Relaxed surfaces of Y2Os5B4 (Fmmm)

Miller indices refer to the conventional cell with roughly a = 5.5 Å, b = 9.5 Å, c = 11.6 Å. A slab's termination, or an adsorbate's site, needn't be the most stable one. Unless it was free, the lattice is the bulk crystal's, which may come from another functional.

A (010) slab with N added as an adsorbate (16 B, 1 N, 20 Os and 8 Y atoms), relaxed in RPBE with the first 25 atoms held:
45
Lattice="5.4937 0 0 0 11.6345 0 0 0 25.0875" pbc="T T F"
Os 2.747 5.817 6.381
Y 0 4.235 6.694
Y 0 7.4 6.694
B 2.747 4.337 7.841
B 2.747 7.298 7.841
B 0 1.491 8.279
B 0 10.143 8.279
Os 1.404 2.911 8.815
Os 4.09 2.911 8.815
Os 1.404 8.724 8.815
Os 4.09 8.724 8.815
Os 1.359 0 8.947
Os 4.135 0 8.947
Os 1.415 5.817 8.937
Os 4.079 5.817 8.937
B 2.747 1.556 9.751
B 0 4.262 9.751
B 0 7.373 9.751
B 2.747 10.079 9.751
Os 2.747 0 11.294
Y 0 1.64 11.294
Y 2.747 4.178 11.294
Os 0 5.817 11.294
Y 2.747 7.457 11.294
Y 0 9.995 11.294
B 2.811 1.56 12.901
B 0.12 4.244 12.872
B 0.12 7.391 12.872
B 2.811 10.074 12.901
Os 1.392 0 13.65
Os 4.19 5.817 13.593
Os 4.214 0 13.687
Os 1.474 5.817 13.663
Os 1.426 2.895 13.825
Os 4.217 2.929 13.758
Os 1.426 8.739 13.825
Os 4.217 8.706 13.758
B 2.83 4.337 14.322
B 2.83 7.297 14.322
B 0.034 1.523 14.764
B 0.034 10.112 14.764
Y 2.99 1.585 16.059
Y 2.99 10.05 16.059
Os 0.193 0 16.181
N 1.686 0 17.214

A (010) slab (16 B, 20 Os and 8 Y atoms), relaxed in RPBE with the first 25 atoms held:
44
Lattice="5.4937 0 0 0 11.6345 0 0 0 25.0875" pbc="T T F"
Os 2.747 5.817 6.381
Y 0 4.235 6.694
Y 0 7.4 6.694
B 2.747 4.337 7.841
B 2.747 7.298 7.841
B 0 1.491 8.279
B 0 10.143 8.279
Os 1.404 2.911 8.815
Os 4.09 2.911 8.815
Os 1.404 8.724 8.815
Os 4.09 8.724 8.815
Os 1.359 0 8.947
Os 4.135 0 8.947
Os 1.415 5.817 8.937
Os 4.079 5.817 8.937
B 2.747 1.556 9.751
B 0 4.262 9.751
B 0 7.373 9.751
B 2.747 10.079 9.751
Os 2.747 0 11.294
Y 0 1.64 11.294
Y 2.747 4.178 11.294
Os 0 5.817 11.294
Y 2.747 7.457 11.294
Y 0 9.995 11.294
B 2.818 1.564 12.895
B 0.079 4.243 12.873
B 0.079 7.392 12.873
B 2.818 10.071 12.895
Os 1.383 0 13.635
Os 4.171 5.817 13.601
Os 4.214 0 13.679
Os 1.449 5.817 13.658
Os 1.406 2.902 13.801
Os 4.214 2.913 13.799
Os 1.406 8.733 13.801
Os 4.214 8.722 13.799
B 2.81 4.335 14.315
B 2.81 7.299 14.315
B 0.066 1.476 14.767
B 0.066 10.158 14.767
Y 2.812 1.58 15.919
Y 2.812 10.054 15.919
Os 0.066 0 16.223
